Relaxed structures from a DFT study of these cases:
- an O vacancy with added NH near the interface of amorphous SiO2 on amorphous InGaZnO4 (model 2)
- an O vacancy near the interface of amorphous SiO2 on amorphous InGaZnO4 (model 2)

They can include metastable forms and reference structures, such as a clean host or a free molecule. Learned potentials proposed many of the starting structures, and made any amorphous part.

A periodic cell (Ga20HIn20NO149Si35Zn20), relaxed in r2SCAN:
246
Lattice="11 0 0 0 11 0 0 0 26.7144" pbc="T T T"
O 6.983 1.44 0.136
In 8.405 5.782 0.095
In -0.001 9.022 0.068
Zn 9.021 1.144 0.22
O 3.531 9.046 0.15
O 7.254 3.941 0.527
Zn 10.717 3.505 0.625
O 6.717 6.91 0.745
O 6.792 9.483 0.909
Zn 5.887 0.172 0.968
O 9.739 10.532 0.985
Ga 2.544 10.509 1.097
Zn 2.674 7.55 1.24
O 9.731 7.791 1.288
Zn 2.346 2.555 1.714
O 3.974 6.223 1.683
O 4.219 0.07 1.785
O 9.527 2.383 1.781
O 1.443 9.175 1.815
O 1.005 4.061 2.021
O 1.599 0.851 2.132
O 9.078 5.312 2.09
Zn 10.717 6.546 2.35
In 8.495 9.223 2.26
Zn 10.553 0.733 2.44
In 7.901 3.433 2.582
In 5.722 6.671 2.594
O 3.545 3.319 2.937
O 1.507 6.824 2.901
In 2.85 5.237 3.192
O 6.604 1.999 3.357
O 7.473 7.649 3.458
Ga 4.567 10.268 3.45
O 8.954 10.818 3.538
O 6.765 5.069 3.641
Ga 1.665 8.567 3.643
O 3.581 8.737 3.648
In 0.086 3.64 3.836
Ga 8.496 5.983 3.827
O 6.365 10.203 3.76
Zn 4.816 2.391 4.002
Zn 1.916 0.772 4.172
O 0.209 1.663 4.304
Ga 7.366 0.67 4.422
O 9.147 4.058 4.405
O 4.459 6.248 4.416
O 10.087 6.7 4.398
O 3.837 0.626 4.479
O 0.941 10.007 4.611
Zn 10.084 0.109 5.136
O 1.595 4.632 5.058
Zn 6.868 8.689 5.115
Ga 5.752 5.141 5.324
Ga 3.737 7.692 5.45
O 1.859 7.759 5.479
O 8.613 1.36 5.644
O 4.591 3.644 5.576
O 5.005 9.016 5.968
Ga 2.805 3.651 6.115
O 6.659 6.737 6.121
O 8.227 9.604 6.137
In 0.18 6.484 6.193
O 6.139 0.979 6.264
O 2.462 1.826 6.39
In 9.012 3.268 6.411
O 7.028 4.235 6.44
In 4.265 0.09 6.51
Ga 1.062 9.478 6.473
O 10.973 0.035 6.894
O 3.988 6.66 7.053
O 9.518 5.313 7.168
Zn 7.838 0.375 7.275
Ga 0.858 1.554 7.256
Zn 6.157 2.687 7.293
O 2.659 9.937 7.293
O 10.887 3.062 7.415
Ga 7.71 5.81 7.359
N 10.878 8.307 7.397
Zn 5.579 7.754 7.481
Ga 9.085 8.841 7.559
O 2.831 4.08 7.899
O 8.055 2.282 8.133
O 1.092 6.048 8.235
Ga 2.967 5.925 8.369
O 8.142 7.443 8.388
O 4.354 0.646 8.616
Zn 10.949 4.548 8.663
Zn 3.424 2.48 8.766
O 8.381 10.144 8.788
O 5.44 8.749 9.045
O 1.456 1.268 9.103
O 5.434 3.056 9.054
O 7.193 5.249 9.111
Ga 0.642 7.879 9.135
H 1.31 0.29 9.232
In 3.569 9.665 9.173
O 2.558 7.77 9.576
Ga 8.542 2.756 9.818
O 4.134 5.729 9.836
Ga 8.728 6.239 9.822
Ga 5.651 4.66 9.942
O 0.613 9.784 9.942
Zn 9.829 10.597 10.008
O 9.484 4.432 10.166
In 7.092 8.976 10.239
O 9.878 1.548 10.256
O 10.33 7.197 10.255
In 5.223 1.321 10.478
Ga 0.586 2.039 10.614
O 3.552 2.57 10.762
O 1.018 3.814 10.836
O 7.313 2.19 11.113
Ga 3.652 7.078 11.136
O 3.509 10.579 11.067
O 7.87 7.151 11.196
O 6.121 10.614 11.311
O 8.768 9.765 11.518
Ga 2.737 3.908 11.632
O 5.854 4.734 11.786
In 1.581 10.102 11.771
Zn 10.55 4.694 11.924
O 5.259 7.838 11.874
O 0.91 1.098 12.127
O 2.936 5.676 12.236
In 9.644 7.965 12.275
O 2.682 8.264 12.31
In 7.671 0.432 12.402
Zn 6.903 3.396 12.703
In 6.668 6.425 12.766
In 4.415 9.621 12.762
O 10.753 6.307 12.872
Zn 1.448 7.027 13.185
O 0.284 9.083 13.303
O 2.641 3.386 13.404
O 6.167 1.815 13.472
O 8.088 4.74 13.518
O 10.353 3.47 13.614
O 8.144 7.59 13.841
O 2.432 10.498 13.817
O 8.992 0.742 13.854
In 0.972 2.108 13.91
In 3.476 5.065 14.25
O 5.583 10.457 14.216
O 5.283 6.213 14.422
Si 1.127 9.857 14.496
Si 9.178 4.107 14.573
Si 5.607 0.979 14.756
O 0.167 0.074 15.024
O 2.171 6.48 15.082
O 4.155 1.537 15.236
Si 9.522 10.997 15.151
O 8.955 9.511 15.338
O 8.292 3.041 15.424
Si 8.157 8.12 15.368
O 4.017 8.229 15.609
O 1.652 2.51 15.745
Si 5.295 7.237 15.716
O 9.851 5.026 15.751
O 6.593 8.154 15.819
O 1.42 8.892 15.751
O 6.598 1.158 16.043
Si 2.515 7.751 16.049
Si 3.179 2.423 16.147
O 3.895 3.991 16.157
O 9.187 0.805 16.5
Si 7.98 1.873 16.492
O 8.871 7.25 16.509
O 5.095 6.231 16.97
Si 9.397 5.845 17.08
Si 4.652 4.753 17.436
O 2.547 7.506 17.631
O 3.182 1.953 17.678
O 5.915 3.897 17.877
O 8.229 5.082 17.902
O 7.973 2.438 18.004
O 10.557 6.167 18.161
O 0.76 0.782 18.408
Si 7.401 3.846 18.525
O 3.626 4.836 18.654
Si 2.029 1.771 18.792
Si 2.575 7.917 19.197
O 1.405 3.186 19.262
O 9.875 9.774 19.256
O 2.991 9.455 19.45
Si 10.863 0.051 19.563
Si 10.855 6.546 19.718
O 1.127 7.533 19.779
O 2.901 1.08 19.974
O 3.646 7.045 20.016
O 7.38 3.881 20.134
Si 3.797 5.453 20.153
O 9.933 1.137 20.349
O 9.687 7.424 20.438
O 0.129 5.146 20.507
Si 2.566 10.601 20.527
Si 9.294 8.991 20.605
O 0.968 10.508 20.63
Si 1.263 3.989 20.663
O 5.263 5.242 20.72
O 2.658 4.737 21.038
O 7.703 9.054 20.965
Si 6.495 4.451 21.373
Si 9.399 0.594 21.792
O 0.99 2.861 21.787
O 9.828 9.982 21.833
O 7.776 0.544 21.888
O 3.203 10.471 21.976
O 5.864 3.244 22.239
Si 7.249 10.018 22.223
O 7.339 5.473 22.262
O 5.658 9.878 22.321
O 10.041 1.52 22.943
Si 4.407 10.609 23.023
Si 0.466 2.265 23.186
O 4.875 1.107 23.383
O 9.62 4.991 23.408
O 8.809 7.41 23.367
Si 8.26 5.883 23.526
Si 5.309 2.636 23.61
O 7.855 9.744 23.711
O 1.388 1.216 24.028
O 3.954 3.371 24.178
O 0.476 3.483 24.23
O 0.94 6.01 24.282
Si 8.876 8.67 24.386
O 3.894 9.917 24.378
Si 10.779 4.896 24.506
O 6.467 2.829 24.741
O 3.219 7.352 24.801
O 10.318 9.164 24.839
O 7.556 5.642 24.93
Si 2.058 6.379 25.393
Si 4.004 8.659 25.375
O 5.587 8.321 25.451
Si 1.211 1.266 25.656
Si 3.468 3.527 25.713
O 8.163 8.195 25.793
O 2.758 4.963 25.912
O 10.236 4.906 26.055
O 10.79 1.827 26.194
O 2.385 2.365 26.249
O 1.543 10.805 26.256
Si 6.376 2.907 26.364
Si 6.74 8.254 26.55
O 1.308 7.155 26.595
O 4.77 3.179 26.658

A periodic cell (Ga20HIn20NO149Si35Zn20), relaxed in r2SCAN:
246
Lattice="11 0 0 0 11 0 0 0 26.7144" pbc="T T T"
O 6.984 1.451 0.122
In 8.391 5.783 0.082
In 0.006 9.05 0.075
Zn 9.018 1.161 0.214
O 3.534 9.077 0.16
O 7.241 3.954 0.522
Zn 10.706 3.532 0.623
O 6.716 6.925 0.742
O 6.806 9.501 0.93
Zn 5.902 0.194 0.984
O 9.751 10.563 1
Ga 2.553 10.544 1.108
Zn 2.672 7.583 1.248
O 9.75 7.827 1.308
Zn 2.325 2.587 1.71
O 3.965 6.25 1.681
O 4.237 0.082 1.801
O 9.51 2.409 1.76
O 1.453 9.203 1.821
O 0.993 4.106 2.021
O 9.071 5.333 2.079
O 1.628 0.874 2.152
In 8.512 9.242 2.277
Zn 10.572 0.773 2.421
Zn 10.722 6.566 2.355
In 7.883 3.439 2.577
In 5.719 6.687 2.585
O 3.536 3.343 2.925
O 1.506 6.864 2.935
In 2.838 5.259 3.182
O 6.589 1.982 3.33
O 7.471 7.657 3.459
Ga 4.555 10.282 3.461
O 6.742 5.079 3.628
Ga 1.659 8.615 3.646
O 8.921 10.836 3.555
O 3.573 8.752 3.674
In 0.061 3.703 3.839
Ga 8.487 5.994 3.816
O 6.336 10.186 3.836
Zn 4.808 2.405 3.979
Zn 1.913 0.867 4.248
O 0.166 1.708 4.216
Ga 7.346 0.681 4.445
O 9.112 4.086 4.397
O 4.442 6.276 4.409
O 10.087 6.697 4.397
O 3.849 0.633 4.506
O 0.925 10.055 4.605
Zn 10.087 0.219 5.108
O 1.581 4.675 5.053
Zn 6.858 8.687 5.132
Ga 5.721 5.154 5.308
O 4.57 3.652 5.545
Ga 3.71 7.698 5.452
O 1.838 7.847 5.539
O 8.605 1.411 5.638
Ga 2.783 3.65 6.096
O 6.632 6.785 6.097
O 4.882 9.067 6.079
O 6.166 1.027 6.248
In 0.154 6.476 6.212
O 8.168 9.626 6.174
O 2.352 1.831 6.251
In 8.98 3.319 6.417
O 6.99 4.278 6.436
Ga 0.921 9.482 6.432
In 4.32 0.128 6.523
O 10.947 0.093 6.878
O 3.979 6.646 7.035
O 9.474 5.358 7.166
Zn 7.869 0.41 7.288
Ga 0.819 1.627 7.321
Zn 6.15 2.719 7.294
O 10.863 3.149 7.37
Ga 7.676 5.851 7.353
N 10.825 8.303 7.408
Zn 5.558 7.733 7.493
O 2.472 10.088 7.468
Ga 9.038 8.848 7.58
O 2.856 4.085 7.868
H 2.077 10.818 8.002
O 8.04 2.3 8.131
O 1.089 6.049 8.224
Ga 2.965 5.917 8.364
O 8.099 7.457 8.414
O 4.412 0.529 8.614
Zn 10.967 4.545 8.725
O 8.378 10.162 8.806
Zn 3.337 2.491 8.852
O 1.645 1.401 8.983
O 5.39 3.022 9.039
O 7.158 5.242 9.088
O 5.47 8.628 9.107
Ga 0.615 7.855 9.154
In 3.681 9.608 9.299
O 2.583 7.759 9.55
Ga 8.598 2.693 9.819
O 4.116 5.695 9.841
Ga 8.696 6.182 9.82
Ga 5.635 4.626 9.937
O 0.519 9.598 10.046
Zn 9.856 10.581 10.017
O 9.983 1.519 10.13
O 9.47 4.386 10.167
O 10.319 7.07 10.233
In 7.14 8.953 10.245
In 5.257 1.312 10.471
Ga 0.726 1.955 10.481
O 3.618 2.568 10.831
O 1.037 3.779 10.809
O 7.363 2.135 11.11
O 3.519 10.578 11.124
Ga 3.662 7.042 11.152
O 7.87 7.115 11.2
O 6.124 10.582 11.28
O 8.773 9.732 11.535
Ga 2.73 3.892 11.648
O 5.882 4.705 11.769
In 1.567 10.082 11.758
Zn 10.573 4.645 11.907
O 5.246 7.809 11.921
O 0.923 1.081 12.075
In 9.663 7.919 12.249
O 2.944 5.655 12.252
O 2.671 8.239 12.294
In 7.636 0.366 12.437
Zn 6.94 3.368 12.677
In 6.676 6.395 12.774
In 4.385 9.582 12.817
O 10.763 6.264 12.86
Zn 1.442 7.014 13.192
O 0.29 9.034 13.323
O 2.618 3.374 13.419
O 6.171 1.811 13.467
O 8.092 4.723 13.518
O 10.354 3.448 13.61
O 8.16 7.566 13.835
O 2.432 10.467 13.818
O 8.985 0.732 13.85
In 0.962 2.076 13.873
O 5.62 10.454 14.199
In 3.464 5.046 14.263
O 5.286 6.171 14.427
Si 1.125 9.829 14.499
Si 9.187 4.093 14.569
Si 5.618 0.976 14.753
O 0.162 0.052 15.004
O 2.166 6.471 15.091
Si 9.519 10.984 15.146
O 4.16 1.512 15.235
O 8.939 9.504 15.334
O 8.302 3.032 15.427
Si 8.163 8.101 15.358
O 4.026 8.208 15.588
O 1.642 2.451 15.724
O 9.857 5.017 15.747
Si 5.299 7.205 15.709
O 6.598 8.121 15.808
O 1.432 8.889 15.77
O 6.605 1.153 16.041
Si 3.166 2.392 16.135
Si 2.523 7.742 16.052
O 3.878 3.966 16.159
O 9.194 0.793 16.498
Si 7.99 1.864 16.492
O 8.885 7.245 16.505
O 5.085 6.209 16.968
Si 9.396 5.835 17.074
Si 4.642 4.729 17.435
O 2.572 7.502 17.633
O 3.171 1.938 17.672
O 5.907 3.876 17.876
O 8.216 5.075 17.882
O 7.978 2.43 18.003
O 10.547 6.152 18.167
O 0.752 0.777 18.411
Si 7.398 3.838 18.516
O 3.622 4.827 18.656
Si 2.022 1.766 18.79
Si 2.576 7.916 19.198
O 1.402 3.183 19.26
O 9.867 9.773 19.266
O 2.995 9.453 19.456
Si 10.859 0.048 19.568
Si 10.853 6.545 19.718
O 1.119 7.541 19.762
O 2.894 1.079 19.974
O 3.634 7.038 20.027
O 7.384 3.885 20.126
Si 3.797 5.447 20.153
O 9.934 1.137 20.356
O 9.687 7.423 20.446
O 0.14 5.151 20.513
Si 2.563 10.601 20.529
Si 9.292 8.989 20.616
O 0.966 10.501 20.632
Si 1.267 3.987 20.661
O 5.269 5.25 20.71
O 2.667 4.723 21.042
O 7.701 9.053 20.98
Si 6.503 4.462 21.363
Si 9.399 0.597 21.798
O 0.987 2.86 21.785
O 9.827 9.984 21.843
O 7.776 0.548 21.893
O 3.201 10.475 21.979
O 5.868 3.26 22.235
O 7.349 5.487 22.248
Si 7.247 10.024 22.233
O 5.657 9.885 22.331
O 10.037 1.527 22.949
Si 4.404 10.622 23.024
Si 0.462 2.275 23.187
O 4.871 1.124 23.373
O 9.627 5.013 23.402
O 8.812 7.427 23.372
Si 8.263 5.899 23.517
Si 5.305 2.652 23.602
O 7.853 9.757 23.723
O 1.385 1.228 24.031
O 3.952 3.387 24.174
O 0.478 3.5 24.225
O 0.948 6.029 24.289
Si 8.879 8.686 24.393
O 3.892 9.94 24.385
Si 10.784 4.916 24.501
O 6.464 2.843 24.733
O 3.227 7.375 24.818
O 10.319 9.185 24.848
O 7.55 5.652 24.916
Si 2.064 6.399 25.403
Si 4.009 8.687 25.387
O 5.594 8.36 25.465
Si 1.21 1.285 25.658
Si 3.467 3.543 25.709
O 8.17 8.206 25.803
O 2.763 4.981 25.916
O 10.233 4.927 26.047
O 10.789 1.848 26.195
O 2.38 2.387 26.247
O 1.543 10.828 26.267
Si 6.372 2.917 26.355
O 1.31 7.172 26.605
Si 6.749 8.278 26.561
O 4.767 3.186 26.653

A periodic cell (Ga20HIn20NO149Si35Zn20, charge +1, net moment 1 μB), relaxed in r2SCAN:
246
Lattice="11 0 0 0 11 0 0 0 26.7144" pbc="T T T"
O 6.96 1.442 0.141
In 8.358 5.744 0.055
In 10.993 9.065 0.095
Zn 8.993 1.181 0.217
O 3.533 9.093 0.175
O 7.221 3.937 0.532
Zn 10.702 3.547 0.617
O 6.711 6.903 0.746
Zn 5.87 0.146 0.925
O 6.803 9.478 0.938
O 9.721 10.592 1.048
Ga 2.552 10.557 1.118
Zn 2.664 7.596 1.247
O 9.76 7.874 1.36
Zn 2.336 2.61 1.688
O 3.953 6.257 1.681
O 4.236 0.1 1.811
O 9.508 2.427 1.762
O 1.441 9.23 1.833
O 0.991 4.123 2.02
O 9.061 5.342 2.071
O 1.647 0.897 2.183
Zn 10.72 6.561 2.343
In 8.492 9.25 2.303
Zn 10.608 0.821 2.391
In 7.878 3.443 2.581
In 5.715 6.68 2.579
O 1.5 6.883 2.937
O 3.49 3.337 2.984
In 2.823 5.273 3.177
O 6.599 2.013 3.401
O 7.465 7.661 3.469
Ga 4.56 10.293 3.461
O 6.739 5.084 3.629
Ga 1.628 8.633 3.643
O 8.925 10.873 3.591
O 3.544 8.785 3.693
In 0.056 3.722 3.832
Ga 8.486 5.997 3.81
O 6.347 10.185 3.83
Zn 4.805 2.423 3.998
O 0.146 1.719 4.216
Zn 1.929 0.928 4.269
O 9.106 4.068 4.402
O 4.435 6.28 4.403
O 10.089 6.682 4.398
O 3.868 0.631 4.541
Ga 7.319 0.682 4.486
O 0.849 10.071 4.616
Zn 10.112 0.19 5.085
O 1.554 4.711 5.07
Zn 6.856 8.672 5.142
Ga 5.719 5.155 5.305
Ga 3.703 7.707 5.436
O 1.824 7.882 5.536
O 4.567 3.659 5.581
O 8.666 1.353 5.683
Ga 2.766 3.68 6.099
O 6.615 6.768 6.103
O 4.91 9.051 6.065
O 6.229 1.017 6.235
O 2.3 1.868 6.204
In 0.15 6.454 6.217
O 8.181 9.61 6.173
In 8.999 3.339 6.431
O 7.004 4.262 6.415
Ga 0.935 9.468 6.442
In 4.379 0.088 6.529
O 10.927 0.1 6.849
O 3.949 6.657 7.018
O 9.468 5.371 7.14
Zn 7.897 0.39 7.34
Ga 0.81 1.642 7.317
Zn 6.148 2.733 7.287
Ga 7.676 5.844 7.347
O 10.848 3.153 7.426
N 10.825 8.313 7.426
O 2.478 10.107 7.45
Zn 5.542 7.706 7.5
Ga 9.024 8.825 7.598
O 2.827 4.093 7.88
H 2.109 10.852 7.985
O 8.025 2.293 8.12
O 1.077 6.051 8.218
Ga 2.957 5.939 8.368
O 8.085 7.438 8.417
O 4.426 0.528 8.593
Zn 3.343 2.497 8.843
Zn 0.059 4.509 8.822
O 8.37 10.138 8.822
O 1.661 1.381 8.956
O 5.378 3.021 9.023
O 7.169 5.208 9.072
O 5.464 8.645 9.084
Ga 0.611 7.857 9.174
In 3.671 9.608 9.303
O 2.577 7.754 9.538
Ga 8.6 2.676 9.822
O 4.137 5.712 9.82
Ga 8.7 6.155 9.819
Ga 5.641 4.625 9.932
O 9.991 1.498 10.085
O 0.507 9.596 10.054
Zn 9.826 10.559 10.067
O 9.467 4.364 10.179
O 10.313 7.057 10.228
In 7.107 8.914 10.279
In 5.26 1.311 10.474
Ga 0.73 1.925 10.462
O 3.611 2.562 10.813
O 1.031 3.769 10.754
O 7.357 2.109 11.097
O 3.507 10.582 11.117
Ga 3.677 7.032 11.155
O 7.868 7.079 11.198
O 6.103 10.571 11.272
Ga 2.717 3.885 11.635
O 8.742 9.704 11.553
O 5.885 4.689 11.757
In 1.562 10.072 11.763
Zn 10.555 4.612 11.925
O 5.268 7.815 11.898
O 0.917 1.075 12.062
O 2.953 5.641 12.236
In 9.657 7.894 12.258
O 2.685 8.229 12.285
In 7.587 0.329 12.476
Zn 6.952 3.354 12.668
O 10.779 6.246 12.84
In 6.676 6.372 12.781
In 4.377 9.575 12.819
Zn 1.448 7.008 13.195
O 0.294 9.012 13.315
O 2.586 3.366 13.396
O 6.145 1.822 13.46
O 8.098 4.708 13.506
O 10.351 3.434 13.61
O 8.978 0.725 13.838
O 8.162 7.539 13.833
O 2.425 10.454 13.812
In 0.951 2.053 13.877
O 5.643 10.462 14.168
In 3.447 5.021 14.267
O 5.267 6.16 14.407
Si 1.118 9.815 14.498
Si 9.184 4.083 14.574
Si 5.608 0.979 14.751
O 0.152 0.042 14.986
O 2.161 6.462 15.083
Si 9.507 10.974 15.136
O 4.144 1.487 15.235
O 8.93 9.491 15.311
O 8.299 3.021 15.424
Si 8.156 8.087 15.354
O 4.017 8.201 15.57
O 1.638 2.444 15.718
O 9.851 5.016 15.743
Si 5.287 7.193 15.694
O 6.586 8.11 15.784
O 1.423 8.878 15.767
O 6.598 1.151 16.033
Si 2.518 7.732 16.05
Si 3.157 2.373 16.144
O 3.874 3.945 16.154
O 9.185 0.779 16.489
Si 7.985 1.855 16.493
O 8.872 7.238 16.507
O 5.073 6.194 16.948
Si 9.389 5.828 17.077
Si 4.637 4.717 17.431
O 2.574 7.497 17.629
O 3.157 1.921 17.679
O 5.904 3.866 17.869
O 8.212 5.061 17.879
O 7.974 2.417 18.003
O 10.538 6.149 18.169
O 0.737 0.769 18.421
Si 7.393 3.827 18.515
O 3.617 4.819 18.65
Si 2.01 1.755 18.802
Si 2.57 7.912 19.196
O 1.394 3.175 19.266
O 9.847 9.771 19.28
O 2.988 9.448 19.456
Si 10.846 0.04 19.58
Si 10.845 6.543 19.72
O 1.111 7.539 19.754
O 2.88 1.07 19.988
O 3.627 7.032 20.022
O 7.377 3.873 20.125
Si 3.792 5.442 20.147
O 9.927 1.131 20.375
O 0.136 5.15 20.515
O 9.682 7.419 20.456
Si 2.551 10.587 20.535
Si 9.282 8.983 20.631
O 0.953 10.485 20.639
Si 1.262 3.985 20.663
O 5.266 5.247 20.701
O 2.665 4.717 21.04
O 7.692 9.043 21.002
Si 6.501 4.468 21.356
Si 9.393 0.59 21.816
O 0.981 2.865 21.796
O 7.771 0.541 21.921
O 9.817 9.976 21.863
O 3.183 10.454 21.99
O 7.356 5.504 22.225
Si 7.237 10.018 22.249
O 5.87 3.28 22.251
O 5.646 9.889 22.348
O 10.034 1.522 22.966
Si 4.388 10.627 23.026
Si 0.456 2.276 23.193
O 4.837 1.138 23.357
O 9.618 4.997 23.401
O 8.837 7.418 23.392
Si 8.26 5.895 23.503
Si 5.288 2.658 23.6
O 7.832 9.736 23.745
O 1.38 1.231 24.045
O 3.939 3.4 24.182
O 0.475 3.498 24.241
O 0.932 6.038 24.299
Si 8.873 8.681 24.406
O 3.893 9.96 24.406
Si 10.776 4.915 24.498
O 6.438 2.824 24.747
O 3.209 7.391 24.836
O 7.525 5.638 24.892
O 10.298 9.217 24.88
Si 2.046 6.411 25.412
Si 4.002 8.698 25.395
O 5.585 8.355 25.48
Si 1.195 1.292 25.665
Si 3.45 3.557 25.711
O 8.174 8.174 25.817
O 2.745 4.993 25.929
O 10.219 4.932 26.047
O 10.773 1.847 26.213
O 2.362 2.399 26.263
O 1.524 10.841 26.295
Si 6.343 2.905 26.363
O 1.292 7.183 26.62
Si 6.748 8.256 26.564
O 4.742 3.191 26.67

A periodic cell (Ga20HIn20NO149Si35Zn20, charge +1, net moment 1 μB), relaxed in r2SCAN:
246
Lattice="11 0 0 0 11 0 0 0 26.7144" pbc="T T T"
In 0.001 9.01 0.041
In 8.425 5.781 0.082
O 3.539 9.019 0.142
Zn 9.05 1.144 0.235
O 7.017 1.444 0.167
O 7.27 3.94 0.534
Zn 10.767 3.497 0.576
O 6.73 6.894 0.741
Zn 5.907 0.155 0.95
O 6.801 9.465 0.901
O 9.75 10.522 0.993
Ga 2.564 10.48 1.082
Zn 2.682 7.52 1.205
O 9.737 7.782 1.27
Zn 2.409 2.5 1.686
O 3.975 6.2 1.669
O 4.244 0.029 1.777
O 9.604 2.405 1.829
O 1.453 9.14 1.793
O 1.071 4.034 1.979
O 1.64 0.814 2.141
O 9.104 5.304 2.088
Zn 10.724 6.54 2.321
In 8.494 9.201 2.252
Zn 10.593 0.665 2.437
In 7.907 3.419 2.565
In 5.732 6.634 2.576
O 1.502 6.787 2.924
O 3.545 3.267 2.978
In 2.847 5.188 3.14
O 6.639 1.979 3.368
Ga 4.586 10.236 3.442
O 7.478 7.62 3.454
O 6.774 5.044 3.631
Ga 1.663 8.547 3.6
O 8.97 10.769 3.554
In 0.033 3.515 3.691
O 3.569 8.716 3.676
Ga 8.509 5.967 3.817
O 6.383 10.169 3.757
Zn 4.853 2.361 4.02
Zn 1.949 0.783 4.208
O 0.195 1.583 4.274
Ga 7.39 0.635 4.422
O 9.175 4.052 4.399
O 4.452 6.21 4.399
O 10.078 6.743 4.398
O 3.874 0.597 4.474
O 0.969 9.973 4.594
O 1.543 4.57 5.04
Zn 6.889 8.659 5.11
Zn 10.102 0.059 5.154
Ga 5.758 5.119 5.314
Ga 3.75 7.67 5.422
O 1.826 7.714 5.509
O 4.593 3.617 5.604
O 8.643 1.306 5.661
In 0.311 6.199 5.986
O 5.025 8.987 5.958
Ga 2.785 3.575 6.101
O 6.661 6.71 6.124
O 6.161 0.974 6.235
O 8.238 9.582 6.155
O 2.411 1.761 6.321
In 9.033 3.218 6.39
O 7.066 4.214 6.403
Ga 1.158 9.418 6.407
In 4.299 0.071 6.5
O 0.009 10.933 6.915
O 3.982 6.646 7.025
O 9.586 5.298 7.094
Zn 7.811 0.377 7.295
Zn 6.132 2.699 7.259
Ga 7.759 5.778 7.323
O 2.706 9.894 7.282
Ga 0.893 1.47 7.381
O 10.892 2.996 7.394
Zn 5.581 7.727 7.473
N 10.909 8.472 7.543
Ga 9.033 8.851 7.61
O 2.768 4.061 7.878
O 8.032 2.28 8.138
O 1.068 6.087 8.122
Ga 2.975 5.882 8.318
O 8.211 7.378 8.355
O 4.426 0.635 8.596
Zn 10.952 4.509 8.61
Zn 3.302 2.437 8.84
O 8.31 10.125 8.83
O 5.375 3.108 8.988
O 5.428 8.696 9.049
O 1.589 1.321 9.105
O 7.208 5.234 9.081
Ga 0.675 7.757 9.164
In 3.608 9.71 9.175
H 0.877 10.536 9.396
O 2.515 7.82 9.596
Ga 8.553 2.784 9.811
O 4.117 5.773 9.802
Ga 8.728 6.233 9.831
Ga 5.638 4.69 9.9
O 0.462 9.877 9.997
O 9.511 4.459 10.135
Zn 9.604 10.727 10.147
O 9.927 1.613 10.2
O 10.34 7.216 10.278
In 6.996 8.958 10.339
In 5.305 1.41 10.409
Ga 0.677 2.038 10.532
O 3.629 2.607 10.813
O 1.05 3.842 10.823
O 7.326 2.19 11.107
Ga 3.653 7.106 11.135
O 3.471 10.576 11.063
O 7.877 7.145 11.199
O 6.06 10.66 11.299
Ga 2.755 3.928 11.648
O 8.675 9.765 11.596
O 5.867 4.77 11.737
In 1.588 10.178 11.819
Zn 10.594 4.702 11.916
O 5.281 7.891 11.852
O 0.898 1.149 12.116
O 2.969 5.702 12.239
In 9.628 7.973 12.316
O 2.684 8.289 12.313
In 7.521 0.404 12.545
Zn 6.919 3.433 12.66
In 6.664 6.429 12.778
In 4.391 9.656 12.776
O 10.767 6.327 12.866
Zn 1.464 7.04 13.191
O 0.283 9.131 13.28
O 2.614 3.423 13.418
O 6.138 1.917 13.504
O 8.069 4.774 13.514
O 10.335 3.515 13.604
O 8.983 0.769 13.842
O 2.439 10.51 13.845
In 0.938 2.156 13.904
O 8.129 7.599 13.855
O 5.66 10.54 14.147
In 3.467 5.081 14.274
O 5.265 6.249 14.41
Si 1.115 9.879 14.509
Si 9.163 4.146 14.571
Si 5.595 1.048 14.772
O 0.154 0.099 15.018
Si 9.508 0.025 15.147
O 2.164 6.501 15.087
O 4.122 1.526 15.242
O 8.936 9.537 15.313
O 8.297 3.068 15.421
Si 8.14 8.146 15.38
O 3.999 8.262 15.601
O 1.628 2.523 15.743
O 9.83 5.078 15.738
Si 5.276 7.264 15.714
O 1.39 8.898 15.749
O 6.572 8.185 15.814
O 6.584 1.209 16.055
Si 2.501 7.773 16.059
Si 3.151 2.43 16.153
O 3.887 3.99 16.158
O 9.169 0.823 16.498
Si 7.98 1.91 16.499
O 8.857 7.293 16.527
O 5.064 6.245 16.953
Si 9.389 5.881 17.084
Si 4.643 4.763 17.438
O 2.543 7.533 17.637
O 3.161 1.955 17.679
O 5.918 3.923 17.868
O 8.222 5.116 17.902
O 7.984 2.473 18.006
O 10.561 6.189 18.153
O 0.748 0.781 18.411
Si 7.401 3.878 18.526
O 3.62 4.839 18.656
Si 2.013 1.773 18.798
Si 2.572 7.925 19.211
O 1.389 3.189 19.26
O 9.87 9.773 19.255
O 2.988 9.461 19.471
Si 10.852 0.053 19.568
Si 10.85 6.551 19.717
O 1.127 7.531 19.79
O 2.889 1.088 19.978
O 3.649 7.045 20.015
O 7.377 3.904 20.133
Si 3.784 5.452 20.16
O 9.917 1.135 20.353
O 9.677 7.424 20.434
O 0.108 5.145 20.501
Si 2.555 10.612 20.539
Si 9.284 8.988 20.599
O 0.957 10.516 20.639
Si 1.244 3.992 20.66
O 5.24 5.225 20.742
O 2.635 4.745 21.037
O 7.692 9.05 20.955
Si 6.49 4.452 21.378
Si 9.386 0.587 21.795
O 0.975 2.863 21.787
O 9.814 9.974 21.834
O 7.764 0.537 21.896
O 3.189 10.494 21.992
O 5.893 3.228 22.246
Si 7.235 10.008 22.214
O 7.328 5.481 22.266
O 5.644 9.866 22.307
O 10.036 1.505 22.95
Si 4.406 10.603 23.023
Si 0.46 2.252 23.18
O 4.896 1.091 23.404
O 9.617 4.973 23.398
O 8.828 7.396 23.367
Si 8.263 5.875 23.521
Si 5.333 2.62 23.613
O 7.834 9.722 23.705
O 1.39 1.203 24.02
O 3.979 3.361 24.178
O 0.472 3.462 24.239
O 0.947 5.99 24.263
Si 8.874 8.665 24.372
O 3.897 9.902 24.378
Si 10.781 4.883 24.488
O 6.486 2.811 24.753
O 3.225 7.33 24.795
O 10.311 9.18 24.827
O 7.565 5.631 24.93
Si 2.062 6.355 25.376
O 5.593 8.297 25.444
Si 4.012 8.638 25.362
Si 1.226 1.244 25.645
Si 3.484 3.512 25.706
O 8.174 8.181 25.787
O 2.758 4.941 25.908
O 10.249 4.902 26.044
O 10.809 1.807 26.204
O 2.408 2.337 26.243
O 1.549 10.783 26.252
Si 6.393 2.901 26.37
Si 6.749 8.236 26.538
O 1.307 7.128 26.582
O 4.782 3.169 26.668
